Relaxed structures: Ta3Cu

One point defect at a time was put into Ta3Cu: Cu vacancy; Ta-on-Cu antisite. The perfect cell has 32 atoms. Its lattice was held, and the atoms relaxed.

Ta3Cu (Pm-3n), relaxed in r2SCAN+SOC:
{"group": "Pm-3n", "cell": {"a": 5.095}, "sites": [["Cu", "2a", 0, 0, 0], ["Ta", "6c", 0, 0.5, 0.25]]}

A neutral Cu vacancy in Ta3Cu (Pm-3n), 32-atom cell, relaxed in r2SCAN:
{"group": "Im-3", "cell": {"a": 10.193}, "sites": [["Cu", "6b", 0, 0, 0.5], ["Cu", "8c", 0.25, 0.25, 0.25], ["Ta", "24g", 0, 0.2482, 0.1253], ["Ta", "24g", 0, 0.2526, 0.3748]]}

A neutral Cu vacancy in Ta3Cu (Pm-3n), 32-atom cell, relaxed in PBEsol:
{"group": "Im-3", "cell": {"a": 10.134}, "sites": [["Cu", "6b", 0, 0, 0.5], ["Cu", "8c", 0.25, 0.25, 0.25], ["Ta", "24g", 0, 0.2484, 0.1252], ["Ta", "24g", 0, 0.2522, 0.3747]]}

A neutral Cu vacancy in Ta3Cu (Pm-3n), 32-atom cell, relaxed in r2SCAN+SOC:
{"group": "Im-3", "cell": {"a": 10.19}, "sites": [["Cu", "6b", 0, 0, 0.5], ["Cu", "8c", 0.25, 0.25, 0.25], ["Ta", "24g", 0, 0.2484, 0.1252], ["Ta", "24g", 0, 0.2525, 0.3748]]}

A neutral Ta-on-Cu antisite in Ta3Cu (Pm-3n), 32-atom cell, relaxed in r2SCAN:
{"group": "Im-3", "cell": {"a": 10.193}, "sites": [["Cu", "6b", 0, 0, 0.5], ["Cu", "8c", 0.25, 0.25, 0.25], ["Ta", "2a", 0, 0, 0], ["Ta", "24g", 0, 0.2503, 0.3763], ["Ta", "24g", 0, 0.2531, 0.1256]]}

A neutral Ta-on-Cu antisite in Ta3Cu (Pm-3n), 32-atom cell, relaxed in PBEsol:
{"group": "Im-3", "cell": {"a": 10.134}, "sites": [["Cu", "6b", 0, 0, 0.5], ["Cu", "8c", 0.25, 0.25, 0.25], ["Ta", "2a", 0, 0, 0], ["Ta", "24g", 0, 0.2501, 0.3761], ["Ta", "24g", 0, 0.2535, 0.1254]]}

A neutral Ta-on-Cu antisite in Ta3Cu (Pm-3n), 32-atom cell, relaxed in r2SCAN+SOC:
{"group": "Im-3", "cell": {"a": 10.19}, "sites": [["Cu", "6b", 0, 0, 0.5], ["Cu", "8c", 0.25, 0.25, 0.25], ["Ta", "2a", 0, 0, 0], ["Ta", "24g", 0, 0.2503, 0.3763], ["Ta", "24g", 0, 0.2531, 0.1257]]}
